Relaxed structures: Pnnm In4Se3(100) on R-3 BiI3(01-12)

2 cells of In4Se3(100) on 2 of BiI3(01-12), with [001] along [01-1-1]; the film is strained by +0.6% and −2.1% in the plane and +0.7% along its normal. The learned potential PET-MAD placed the film on the substrate, for up to three pairs of terminations. DFT then relaxed up to 6 Å on each side of the interface, with the rest of the substrate held and the rest of the film rigid, and the same atoms of each slab alone.

The interface (16 Bi, 48 I, 64 In and 48 Se atoms), relaxed in r2SCAN+rVV10:
176
Lattice="0 8.2214 0 -15.1171 0 0 0 0 60.48" pbc="T T F"
I -12.592 1.09 6.937
I -5.033 1.09 6.937
I -13.935 5.063 6.998
I -6.377 5.063 6.998
Bi -14.946 7.525 8.006
Bi -7.388 7.525 8.006
I -8.829 2.27 8.721
I -1.271 2.27 8.721
I -10.06 6.265 8.87
I -2.501 6.265 8.87
Bi -11.195 0.82 9.673
Bi -3.637 0.82 9.673
I -12.582 3.412 10.611
I -5.023 3.412 10.611
I -13.862 7.405 10.704
I -6.303 7.405 10.704
I -10.094 0.389 12.538
I -2.535 0.389 12.538
I -8.811 4.607 12.477
I -1.252 4.607 12.477
Bi -11.338 3.075 13.41
Bi -3.779 3.075 13.41
I -12.621 5.751 14.303
I -5.062 5.751 14.303
I -13.834 1.54 14.377
I -6.276 1.54 14.377
Bi -7.559 4.216 15.27
Bi 0 4.216 15.27
I -8.802 6.902 16.141
I -1.244 6.902 16.141
I -10.085 2.684 16.203
I -2.527 2.684 16.203
I -12.59 8.082 18.025
I -5.032 8.082 18.025
I -13.873 3.863 18.086
I -6.315 3.863 18.086
Bi -7.559 6.55 18.957
Bi 0 6.55 18.957
I -8.841 1.004 19.85
I -1.283 1.004 19.85
I -10.055 5.015 19.925
I -2.496 5.015 19.925
Bi -11.338 7.69 20.818
Bi -3.779 7.69 20.818
I -12.582 2.156 21.689
I -5.023 2.156 21.689
I -13.865 6.159 21.751
I -6.306 6.159 21.751
I -1.49 3.438 23.397
I -9.851 7.323 23.528
I -2.646 7.348 23.623
I -8.415 3.384 23.871
Bi -10.882 1.866 24.352
Bi -3.737 1.92 24.477
I -13.314 0.049 25.48
I -12.141 4.373 25.689
I -6.056 0.287 26.097
Bi -14.659 2.635 26.18
I -4.751 4.287 26.263
I -0.68 5.546 26.85
I -2.066 1.007 26.902
I -9.97 1.184 27.228
Bi -7.371 2.718 27.229
I -8.157 5.785 28.085
In -14.086 2.04 28.992
In -14.178 6.038 29.12
In -2.948 6.095 29.654
In -2.844 2.118 29.978
In -7.127 2.024 30.246
Se -0.351 8.174 30.169
In -11.64 5.992 30.279
Se -5.321 8.161 30.327
In -11.736 1.852 30.384
Se -5.254 4.049 30.45
Se -0.345 3.981 30.358
Se -10.122 3.899 30.603
In -6.912 6.083 30.598
Se -10.076 8.053 30.643
Se -2.676 6.093 32.715
In -14.585 8.094 32.718
In -14.493 3.977 32.822
Se -12.802 6.059 32.764
Se -12.808 1.893 32.925
Se -7.924 1.942 32.854
Se -2.706 1.946 32.917
In -4.373 8.111 32.923
In -4.323 4.052 33.016
Se -8.008 6.037 32.968
In -10.294 3.892 33.485
In -10.291 8.105 33.527
In -6.731 3.989 34.39
In -6.731 8.099 34.39
In -1.06 3.977 35.028
In -1.06 8.088 35.028
In -12.531 4.019 36.027
In -12.531 8.13 36.027
Se -14.889 1.928 36.434
Se -14.889 6.039 36.434
In -3.392 3.994 36.503
In -3.392 8.104 36.503
Se -9.99 1.928 36.615
Se -9.99 6.039 36.615
Se -5.04 1.94 36.671
In -8.238 3.995 36.738
Se -5.04 6.05 36.671
In -8.238 8.106 36.738
In -0.678 1.942 38.919
In -0.678 6.053 38.919
Se -12.603 3.984 38.986
Se -2.43 3.986 39.044
Se -12.603 8.095 38.986
Se -2.43 8.096 39.044
In -10.953 1.931 39.153
Se -7.325 3.988 39.222
In -10.953 6.041 39.153
Se -7.325 8.099 39.222
In -4.965 1.949 39.631
In -4.965 6.06 39.631
In -8.615 1.929 40.62
In -8.615 6.04 40.62
In -14.286 1.947 41.267
In -14.286 6.058 41.267
In -2.833 1.891 42.248
In -2.833 6.002 42.248
In -11.947 1.905 42.731
Se -0.46 3.979 42.661
In -11.947 6.016 42.731
Se -0.46 8.089 42.661
Se -5.352 3.976 42.844
Se -5.352 8.087 42.844
Se -10.3 3.962 42.906
Se -10.3 8.073 42.906
In -7.105 1.914 42.965
In -7.105 6.024 42.965
In -14.662 3.967 45.148
In -14.662 8.078 45.148
Se -2.739 1.92 45.207
Se -2.739 6.03 45.207
Se -12.91 1.917 45.269
Se -12.91 6.028 45.269
In -4.39 3.972 45.387
In -4.39 8.083 45.387
Se -8.016 1.925 45.452
Se -8.016 6.035 45.452
In -10.384 3.954 45.869
In -10.384 8.064 45.869
In -6.731 3.989 46.851
In -6.731 8.099 46.851
In -1.06 3.977 47.488
In -1.06 8.088 47.488
Se -14.661 1.918 48.543
Se -14.661 6.029 48.543
In -12.323 3.963 48.553
In -12.323 8.074 48.553
Se -10.016 1.912 49.192
In -8.242 3.964 49.247
Se -10.016 6.022 49.192
In -8.242 8.075 49.247
Se -4.822 1.93 49.295
In -3.157 3.984 49.269
Se -4.822 6.041 49.295
In -3.157 8.095 49.269
In -0.041 1.959 51.107
In -0.041 6.069 51.107
Se -13.074 3.934 51.545
Se -13.074 8.045 51.545
Se -1.773 4.01 51.639
Se -1.773 8.12 51.639
Se -7.452 3.975 51.747
Se -7.452 8.086 51.747
In -11.093 1.898 51.842
In -11.093 6.009 51.842
In -5.076 1.929 52.208
In -5.076 6.04 52.208
In -8.517 1.917 53.565
In -8.517 6.027 53.565

The strained slab of Pnnm In4Se3(100) alone (64 In and 48 Se atoms), relaxed in r2SCAN+rVV10:
112
Lattice="0 8.2214 0 -15.1171 0 0 0 0 38.4" pbc="T T F"
In -14.362 1.954 6.631
In -14.362 6.065 6.631
In -2.567 1.92 7.861
In -2.567 6.031 7.861
In -11.756 2.044 8.265
In -11.756 6.154 8.265
Se -0.331 3.987 8.403
Se -0.331 8.098 8.403
Se -9.801 0.068 8.547
Se -6.001 3.824 8.457
Se -9.801 4.179 8.547
Se -6.001 7.934 8.457
In -7.675 1.771 9.011
In -7.675 5.882 9.011
Se -2.958 1.856 10.719
Se -2.958 5.966 10.719
In -4.607 3.904 10.833
In -4.607 8.014 10.833
Se -12.848 1.926 10.919
In -14.602 3.979 10.902
Se -12.848 6.037 10.919
In -14.602 8.089 10.902
Se -8.176 1.933 11.554
In -10.503 4.024 11.636
Se -8.176 6.044 11.554
In -10.503 8.135 11.636
In -6.685 3.98 12.645
In -6.685 8.091 12.645
In -1.015 3.969 13.282
In -1.015 8.079 13.282
In -12.486 4.011 14.282
In -12.486 8.122 14.282
Se -14.843 1.92 14.688
Se -14.843 6.03 14.688
In -3.347 3.985 14.757
In -3.347 8.096 14.757
Se -9.945 1.919 14.87
Se -4.995 1.931 14.926
Se -9.945 6.03 14.87
Se -4.995 6.042 14.926
In -8.193 3.987 14.992
In -8.193 8.098 14.992
In -0.633 1.933 17.173
Se -12.557 3.975 17.241
In -0.633 6.044 17.173
Se -12.557 8.086 17.241
Se -2.385 3.977 17.298
Se -2.385 8.088 17.298
In -10.908 1.922 17.407
In -10.908 6.033 17.407
Se -7.279 3.979 17.477
Se -7.279 8.09 17.477
In -4.919 1.941 17.886
In -4.919 6.051 17.886
In -8.569 1.921 18.874
In -8.569 6.031 18.874
In -14.241 1.938 19.521
In -14.241 6.049 19.521
In -2.787 1.883 20.503
In -2.787 5.993 20.503
Se -0.414 3.97 20.915
Se -0.414 8.081 20.915
In -11.901 1.896 20.985
In -11.901 6.007 20.985
Se -5.306 3.968 21.098
Se -5.306 8.079 21.098
In -7.059 1.905 21.22
Se -10.255 3.953 21.161
In -7.059 6.016 21.22
Se -10.255 8.064 21.161
In -14.616 3.958 23.403
In -14.616 8.069 23.403
Se -12.864 1.908 23.523
Se -2.693 1.911 23.461
Se -12.864 6.019 23.523
Se -2.693 6.022 23.461
In -4.344 3.963 23.642
In -4.344 8.074 23.642
Se -7.971 1.916 23.706
Se -7.971 6.027 23.706
In -10.339 3.945 24.123
In -10.339 8.056 24.123
In -6.685 3.98 25.105
In -6.685 8.091 25.105
In -1.015 3.969 25.742
In -1.015 8.079 25.742
Se -14.615 1.909 26.798
In -12.277 3.955 26.807
Se -14.615 6.02 26.798
In -12.277 8.066 26.807
Se -9.97 1.903 27.447
Se -9.97 6.014 27.447
Se -4.776 1.921 27.549
In -8.197 3.955 27.502
In -3.111 3.975 27.523
Se -4.776 6.032 27.549
In -8.197 8.066 27.502
In -3.111 8.086 27.523
In -15.113 1.95 29.361
In -15.113 6.061 29.361
Se -13.028 3.925 29.799
Se -13.028 8.036 29.799
Se -1.727 4.001 29.893
Se -1.727 8.112 29.893
Se -7.406 3.966 30.001
Se -7.406 8.077 30.001
In -11.047 1.89 30.097
In -11.047 6 30.097
In -5.03 1.921 30.462
In -5.03 6.031 30.462
In -8.471 1.908 31.819
In -8.471 6.019 31.819

The interface (16 Bi, 48 I, 64 In and 48 Se atoms), relaxed in r2SCAN+rVV10:
176
Lattice="0 8.2214 0 -15.1171 0 0 0 0 60.48" pbc="T T F"
I -12.592 1.09 6.832
I -5.033 1.09 6.832
I -13.935 5.063 6.894
I -6.377 5.063 6.894
Bi -14.946 7.525 7.902
Bi -7.388 7.525 7.902
I -8.829 2.27 8.616
I -1.271 2.27 8.616
I -10.06 6.265 8.766
I -2.501 6.265 8.766
Bi -11.195 0.82 9.569
Bi -3.637 0.82 9.569
I -12.582 3.412 10.506
I -5.023 3.412 10.506
I -13.862 7.405 10.6
I -6.303 7.405 10.6
I -10.094 0.389 12.434
I -2.535 0.389 12.434
I -8.811 4.607 12.373
I -1.252 4.607 12.373
Bi -11.338 3.075 13.305
Bi -3.779 3.075 13.305
I -12.621 5.751 14.198
I -5.062 5.751 14.198
I -13.834 1.54 14.273
I -6.276 1.54 14.273
Bi -7.559 4.216 15.166
Bi 0 4.216 15.166
I -8.802 6.902 16.037
I -1.244 6.902 16.037
I -10.085 2.684 16.099
I -2.527 2.684 16.099
I -12.59 8.082 17.92
I -5.032 8.082 17.92
I -13.873 3.863 17.982
I -6.315 3.863 17.982
Bi -7.559 6.55 18.853
Bi 0 6.55 18.853
I -8.841 1.004 19.746
I -1.283 1.004 19.746
I -10.055 5.015 19.82
I -2.496 5.015 19.82
Bi -11.338 7.69 20.713
Bi -3.779 7.69 20.713
I -12.582 2.156 21.585
I -5.023 2.156 21.585
I -13.865 6.159 21.646
I -6.306 6.159 21.646
I -8.977 3.43 23.334
I -2.324 7.327 23.442
I -10.18 7.357 23.53
I -0.879 3.384 23.793
Bi -11.244 1.925 24.346
Bi -3.413 1.857 24.263
I -5.819 0.11 25.359
I -4.628 4.382 25.577
I -13.641 0.278 25.935
I -12.336 4.306 26.127
Bi -7.129 2.671 26.25
I -9.678 1.042 26.851
Bi -14.958 2.728 26.941
I -8.157 5.599 26.878
I -2.467 1.231 27.136
I -0.66 5.79 27.973
In -6.684 2.038 29.108
In -6.781 6.033 29.345
In -10.438 6.081 29.531
In -14.699 1.996 29.955
In -10.348 2.077 29.963
Se -8.06 8.182 30.242
Se -12.903 8.159 30.28
Se -2.675 3.888 30.432
Se -12.84 3.99 30.386
In -14.438 6.049 30.41
Se -8.03 3.966 30.497
In -4.269 5.985 30.534
Se -2.631 8.057 30.47
In -4.388 1.851 30.606
Se -10.343 6.084 32.631
Se -0.147 1.922 32.658
In -11.967 4.025 32.929
Se -0.23 6.018 32.884
In -12.029 8.11 32.865
Se -10.33 1.929 32.954
In -1.888 3.904 32.974
Se -5.339 6.033 33.009
In -1.863 8.138 33.014
Se -5.417 1.917 33.106
In -7.889 8.086 33.251
In -7.844 4.031 33.414
In -4.212 3.98 34.477
In -4.212 8.09 34.477
In -13.658 3.968 35.115
In -13.658 8.079 35.115
In -10.012 4.01 36.115
In -10.012 8.121 36.115
Se -12.369 1.919 36.521
Se -12.369 6.03 36.521
In -0.873 3.985 36.59
In -0.873 8.095 36.59
Se -7.471 1.919 36.703
Se -7.471 6.03 36.703
Se -2.521 1.931 36.759
In -5.719 3.986 36.825
Se -2.521 6.041 36.759
In -5.719 8.097 36.825
In -13.276 1.933 39.006
In -13.276 6.044 39.006
Se -15.028 3.976 39.131
Se -10.083 3.975 39.074
Se -15.028 8.087 39.131
Se -10.083 8.086 39.074
In -8.434 1.921 39.24
In -8.434 6.032 39.24
Se -4.806 3.979 39.31
Se -4.806 8.089 39.31
In -2.445 1.94 39.718
In -2.445 6.051 39.718
In -6.096 1.92 40.707
In -6.096 6.031 40.707
In -11.767 1.938 41.354
In -11.767 6.048 41.354
In -0.314 1.882 42.335
In -0.314 5.993 42.335
Se -13.057 3.97 42.748
Se -13.057 8.081 42.748
In -9.428 1.896 42.818
In -9.428 6.006 42.818
Se -2.833 3.967 42.931
Se -2.833 8.078 42.931
Se -7.781 3.953 42.994
Se -7.781 8.064 42.994
In -4.585 1.905 43.053
In -4.585 6.015 43.053
In -12.143 3.958 45.236
In -12.143 8.068 45.236
Se -0.219 1.911 45.294
Se -0.219 6.021 45.294
Se -10.391 1.908 45.356
Se -10.391 6.019 45.356
Se -5.497 1.915 45.539
In -1.87 3.963 45.474
Se -5.497 6.026 45.539
In -1.87 8.073 45.474
In -7.865 3.945 45.956
In -7.865 8.055 45.956
In -4.212 3.98 46.938
In -4.212 8.09 46.938
In -13.658 3.968 47.575
In -13.658 8.079 47.575
In -10.093 3.962 48.797
In -10.093 8.072 48.797
Se -7.552 1.904 48.895
Se -7.552 6.015 48.895
Se -12.441 1.911 48.986
Se -12.441 6.021 48.986
Se -2.591 1.907 49.128
In -0.891 3.959 49.054
Se -2.591 6.017 49.128
In -0.891 8.07 49.054
In -5.785 3.956 49.195
In -5.785 8.066 49.195
In -13.288 1.91 51.638
In -7.633 1.903 51.554
Se -0.103 3.961 51.626
In -13.288 6.021 51.638
In -7.633 6.014 51.554
Se -0.103 8.071 51.626
Se -9.539 3.959 51.838
Se -5.747 3.955 51.834
Se -9.539 8.07 51.838
Se -5.747 8.066 51.834
In -2.551 1.916 52.059
In -2.551 6.027 52.059
In -10.947 1.902 53.658
In -10.947 6.013 53.658

The strained slab of Pnnm In4Se3(100) alone (64 In and 48 Se atoms), relaxed in r2SCAN+rVV10:
112
Lattice="0 8.2214 0 -15.1171 0 0 0 0 38.4" pbc="T T F"
In -10.914 1.921 7.117
In -10.915 6.032 7.115
In -14.969 1.921 7.505
In -6.767 1.924 7.524
In -14.969 6.032 7.504
In -6.767 6.035 7.523
Se -8.32 3.979 7.678
Se -8.32 8.09 7.676
Se -12.929 3.978 7.935
Se -12.929 8.088 7.935
Se -2.581 3.982 8.009
Se -2.581 8.092 8.009
In -4.161 1.926 8.331
In -4.162 6.037 8.332
Se -10.342 1.923 10.16
Se -10.342 6.034 10.159
In -12.062 3.979 10.392
In -12.062 8.089 10.392
Se -0.117 1.925 10.473
Se -0.117 6.036 10.473
Se -5.414 1.924 10.684
In -1.75 3.981 10.66
Se -5.414 6.035 10.684
In -1.75 8.092 10.66
In -8.167 3.976 10.942
In -8.168 8.087 10.942
In -4.164 3.978 12.052
In -4.164 8.089 12.052
In -13.611 3.967 12.689
In -13.611 8.077 12.689
In -9.964 4.009 13.689
In -9.964 8.12 13.689
Se -12.322 1.918 14.095
Se -12.322 6.028 14.095
In -0.826 3.983 14.164
In -0.826 8.094 14.164
Se -7.423 1.917 14.277
Se -2.474 1.929 14.333
Se -7.423 6.028 14.277
Se -2.474 6.04 14.333
In -5.671 3.985 14.399
In -5.671 8.096 14.399
In -13.229 1.931 16.581
Se -10.036 3.974 16.648
In -13.229 6.042 16.581
Se -10.036 8.084 16.648
Se -14.98 3.975 16.705
Se -14.98 8.086 16.705
In -8.386 1.92 16.814
In -8.386 6.031 16.814
Se -4.758 3.977 16.884
Se -4.758 8.088 16.884
In -2.398 1.939 17.293
In -2.398 6.05 17.293
In -6.048 1.919 18.281
In -6.048 6.029 18.281
In -11.719 1.936 18.928
In -11.719 6.047 18.928
In -0.266 1.881 19.91
In -0.266 5.991 19.91
Se -13.01 3.968 20.322
Se -13.01 8.079 20.322
In -9.38 1.894 20.393
In -9.38 6.005 20.393
Se -2.785 3.966 20.506
Se -2.785 8.077 20.506
In -4.538 1.903 20.627
Se -7.734 3.951 20.568
In -4.538 6.014 20.627
Se -7.734 8.062 20.568
In -12.095 3.956 22.81
In -12.095 8.067 22.81
Se -10.343 1.906 22.931
Se -0.172 1.909 22.869
Se -10.343 6.017 22.931
Se -0.172 6.02 22.869
In -1.823 3.961 23.049
In -1.823 8.072 23.049
Se -5.449 1.914 23.113
Se -5.449 6.025 23.113
In -7.817 3.943 23.53
In -7.817 8.054 23.53
In -4.164 3.978 24.512
In -4.164 8.089 24.512
In -13.611 3.967 25.15
In -13.611 8.077 25.15
In -10.046 3.96 26.371
In -10.046 8.071 26.371
Se -7.504 1.902 26.47
Se -7.504 6.013 26.47
Se -12.394 1.909 26.56
In -0.844 3.957 26.628
Se -12.394 6.02 26.56
In -0.844 8.068 26.628
Se -2.544 1.905 26.703
Se -2.544 6.016 26.703
In -5.738 3.954 26.77
In -5.738 8.065 26.77
In -7.586 1.902 29.128
In -7.586 6.013 29.128
In -13.241 1.908 29.212
Se -0.056 3.959 29.201
In -13.241 6.019 29.212
Se -0.056 8.07 29.201
Se -9.491 3.958 29.412
Se -5.7 3.953 29.408
Se -9.491 8.069 29.412
Se -5.7 8.064 29.408
In -2.503 1.915 29.633
In -2.503 6.025 29.633
In -10.899 1.901 31.233
In -10.899 6.011 31.233

The interface (16 Bi, 48 I, 64 In and 48 Se atoms), relaxed in r2SCAN+rVV10:
176
Lattice="0 8.2214 0 -15.1171 0 0 0 0 60.48" pbc="T T F"
I -12.592 1.09 7.295
I -5.033 1.09 7.295
I -13.935 5.063 7.356
I -6.377 5.063 7.356
Bi -14.946 7.525 8.364
Bi -7.388 7.525 8.364
I -8.829 2.27 9.079
I -1.271 2.27 9.079
I -10.06 6.265 9.228
I -2.501 6.265 9.228
Bi -11.195 0.82 10.031
Bi -3.637 0.82 10.031
I -12.582 3.412 10.968
I -5.023 3.412 10.968
I -13.862 7.405 11.062
I -6.303 7.405 11.062
I -8.811 4.607 12.835
I -1.252 4.607 12.835
I -10.094 0.389 12.896
I -2.535 0.389 12.896
Bi -11.338 3.075 13.768
Bi -3.779 3.075 13.768
I -13.834 1.54 14.735
I -6.276 1.54 14.735
I -12.621 5.751 14.661
I -5.062 5.751 14.661
Bi -7.559 4.216 15.628
Bi 0 4.216 15.628
I -8.802 6.902 16.499
I -1.244 6.902 16.499
I -10.085 2.684 16.561
I -2.527 2.684 16.561
I -13.873 3.863 18.444
I -6.315 3.863 18.444
I -12.59 8.082 18.382
I -5.032 8.082 18.382
Bi -7.559 6.55 19.315
Bi 0 6.55 19.315
I -8.841 1.004 20.208
I -1.283 1.004 20.208
I -10.055 5.015 20.283
I -2.496 5.015 20.283
Bi -11.338 7.69 21.176
Bi -3.779 7.69 21.176
I -12.582 2.156 22.047
I -5.023 2.156 22.047
I -13.865 6.159 22.108
I -6.306 6.159 22.108
I -10.015 7.341 23.927
I -8.674 3.296 24.026
I -2.633 7.383 24.026
I -1.302 3.407 24.059
Bi -11.303 1.792 24.748
Bi -3.761 1.868 24.899
I -12.634 4.494 25.47
I -13.697 0.268 25.82
I -6.252 0.356 26.18
I -5.03 4.442 26.36
Bi -14.846 3.025 26.894
Bi -7.688 3.051 26.996
I -9.461 5.515 27.427
I -2.224 1.151 27.455
I -10.163 1.237 27.676
I -0.888 5.677 27.665
Se -13.284 3.051 29.317
In -4.922 1.033 29.503
Se -7.396 3.227 29.927
Se -12.64 7.217 30.051
In -14.445 5.306 30.218
In -9.044 5.338 30.284
Se -7.345 7.355 30.26
In -8.953 1.143 30.538
Se -2.93 3.259 30.452
Se -2.991 7.249 30.455
In -14.303 0.934 30.658
In -5.115 5.248 31.111
In -1.858 1.142 31.638
In -1.655 5.231 31.739
In -11.097 5.422 32.24
In -10.998 1.253 32.467
In -7.327 1.266 33.472
In -7.431 5.28 33.466
Se -9.815 7.354 33.794
In -13.403 1.195 33.921
Se -9.769 3.291 33.862
In -13.343 5.26 33.891
Se -4.852 3.227 34.047
Se -4.897 7.346 34.032
In -3.072 1.162 34.13
Se -15.026 3.246 34.073
In -3.067 5.311 34.14
Se -14.975 7.325 34.074
In -10.656 3.241 36.319
In -10.656 7.351 36.319
Se -12.408 1.18 36.44
Se -7.462 1.177 36.377
Se -12.408 5.29 36.44
Se -7.462 5.288 36.377
Se -2.185 1.172 36.622
In -5.812 3.236 36.558
Se -2.185 5.283 36.622
In -5.812 7.346 36.558
In -14.934 3.254 37.039
In -14.934 7.365 37.039
In -3.47 3.219 38.021
In -3.47 7.33 38.021
In -9.141 3.23 38.659
In -9.141 7.341 38.659
In -12.787 3.188 39.658
In -12.787 7.299 39.658
Se -10.43 1.169 40.064
In -6.809 3.214 40.134
Se -10.43 5.279 40.064
In -6.809 7.324 40.134
Se -0.211 1.169 40.246
Se -0.211 5.279 40.246
Se -5.161 1.157 40.302
Se -5.161 5.268 40.302
In -1.963 3.212 40.369
In -1.963 7.323 40.369
In -9.523 1.155 42.55
In -9.523 5.266 42.55
Se -12.716 3.224 42.617
Se -12.716 7.334 42.617
Se -7.771 3.222 42.674
Se -7.771 7.333 42.674
In -14.365 1.166 42.784
In -14.365 5.277 42.784
Se -2.876 3.22 42.853
Se -2.876 7.33 42.853
In -5.237 1.147 43.262
In -5.237 5.258 43.262
In -1.586 1.168 44.251
In -1.586 5.278 44.251
In -11.032 1.15 44.898
In -11.032 5.261 44.898
In -7.368 1.206 45.879
In -7.368 5.316 45.879
Se -9.742 3.229 46.292
Se -9.742 7.339 46.292
In -13.371 1.192 46.362
In -13.371 5.303 46.362
Se -15.018 3.245 46.537
Se -4.849 3.231 46.475
Se -4.849 7.342 46.475
Se -15.018 7.356 46.537
In -3.096 1.183 46.596
In -3.096 5.294 46.596
Se -7.433 1.19 48.769
In -10.621 3.223 48.827
Se -7.433 5.301 48.769
In -10.621 7.334 48.827
Se -12.441 1.16 48.898
Se -12.441 5.27 48.898
Se -2.252 1.071 49.04
In -5.781 3.264 48.986
Se -2.252 5.182 49.04
In -5.781 7.375 48.986
In -0.138 3.111 49.305
In -0.138 7.222 49.305
In -3.647 2.728 50.807
In -3.647 6.839 50.807
In -9.314 3.253 51.321
In -9.314 7.364 51.321
In -12.778 2.485 51.894
In -12.778 6.595 51.894
In -1.214 3.276 52.107
In -6.597 3.356 52.091
In -1.214 7.387 52.107
In -6.597 7.467 52.091
Se -10.279 1.194 52.675
Se -10.279 5.305 52.675
Se -5.041 1.287 52.784
Se -5.041 5.397 52.784
Se -0.046 1.187 53.199
Se -0.046 5.298 53.199

The strained slab of Pnnm In4Se3(100) alone (64 In and 48 Se atoms), relaxed in r2SCAN+rVV10:
112
Lattice="0 8.2214 0 -15.1171 0 0 0 0 38.4" pbc="T T F"
Se -7.578 3.205 7.424
Se -7.576 7.316 7.425
Se -2.728 3.253 7.921
Se -12.597 3.353 7.857
Se -2.73 7.364 7.921
Se -12.597 7.464 7.857
In -8.749 1.17 8.514
In -8.748 5.281 8.514
In -14.165 1.317 8.576
In -14.166 5.429 8.576
In -5.218 0.376 8.818
In -5.218 4.484 8.817
In -1.79 1.204 9.297
In -1.79 5.315 9.297
In -11.192 4.794 9.848
In -11.192 0.683 9.85
In -7.699 1.071 11.348
In -7.698 5.181 11.348
Se -9.804 3.137 11.621
Se -9.803 7.247 11.621
In -13.317 1.191 11.682
In -13.316 5.302 11.682
In -3.038 1.163 11.827
Se -4.864 3.21 11.776
In -3.038 5.274 11.827
Se -4.864 7.321 11.776
Se -14.971 3.233 11.872
Se -14.971 7.343 11.872
Se -7.448 1.174 14.121
In -10.642 3.238 14.063
Se -7.448 5.285 14.121
In -10.642 7.348 14.063
Se -12.394 1.177 14.184
Se -12.394 5.287 14.184
In -5.797 3.233 14.302
In -5.797 7.343 14.302
Se -2.17 1.169 14.367
Se -2.17 5.28 14.367
In -14.92 3.251 14.783
In -14.92 7.362 14.783
In -3.456 3.216 15.765
In -3.456 7.327 15.765
In -9.126 3.227 16.403
In -9.126 7.338 16.403
In -12.773 3.185 17.402
In -12.773 7.296 17.402
Se -10.415 1.165 17.809
Se -10.415 5.276 17.809
In -6.794 3.211 17.878
In -6.794 7.322 17.878
Se -5.146 1.154 18.046
Se -0.196 1.166 17.99
Se -5.146 5.265 18.046
Se -0.196 5.276 17.99
In -1.948 3.209 18.113
In -1.948 7.32 18.113
In -9.508 1.152 20.294
In -9.508 5.263 20.294
Se -12.701 3.22 20.361
Se -7.756 3.219 20.419
Se -12.701 7.331 20.361
Se -7.756 7.33 20.419
In -14.351 1.163 20.528
In -14.351 5.274 20.528
Se -2.862 3.217 20.598
Se -2.862 7.327 20.598
In -5.222 1.144 21.006
In -5.222 5.255 21.006
In -1.572 1.165 21.995
In -1.572 5.275 21.995
In -11.018 1.147 22.642
In -11.018 5.258 22.642
In -7.354 1.203 23.623
In -7.354 5.313 23.623
Se -9.727 3.226 24.036
Se -9.727 7.336 24.036
In -13.357 1.189 24.106
In -13.357 5.3 24.106
Se -4.835 3.228 24.219
Se -4.835 7.339 24.219
In -3.082 1.18 24.34
Se -15.003 3.243 24.281
In -3.082 5.291 24.34
Se -15.003 7.353 24.281
Se -7.418 1.187 26.514
Se -7.418 5.298 26.514
Se -12.426 1.157 26.642
In -10.607 3.22 26.571
Se -12.426 5.267 26.642
In -10.607 7.331 26.571
In -5.767 3.261 26.73
In -5.767 7.372 26.73
Se -2.238 1.068 26.784
Se -2.238 5.179 26.784
In -0.123 3.108 27.049
In -0.123 7.219 27.049
In -3.633 2.725 28.552
In -3.633 6.836 28.552
In -9.3 3.25 29.066
In -9.3 7.361 29.066
In -12.764 2.482 29.638
In -12.764 6.592 29.638
In -6.582 3.353 29.835
In -6.582 7.464 29.835
In -1.2 3.273 29.851
In -1.2 7.384 29.851
Se -10.265 1.191 30.419
Se -10.265 5.302 30.419
Se -5.026 1.284 30.528
Se -5.026 5.394 30.528
Se -0.032 1.184 30.943
Se -0.032 5.295 30.943
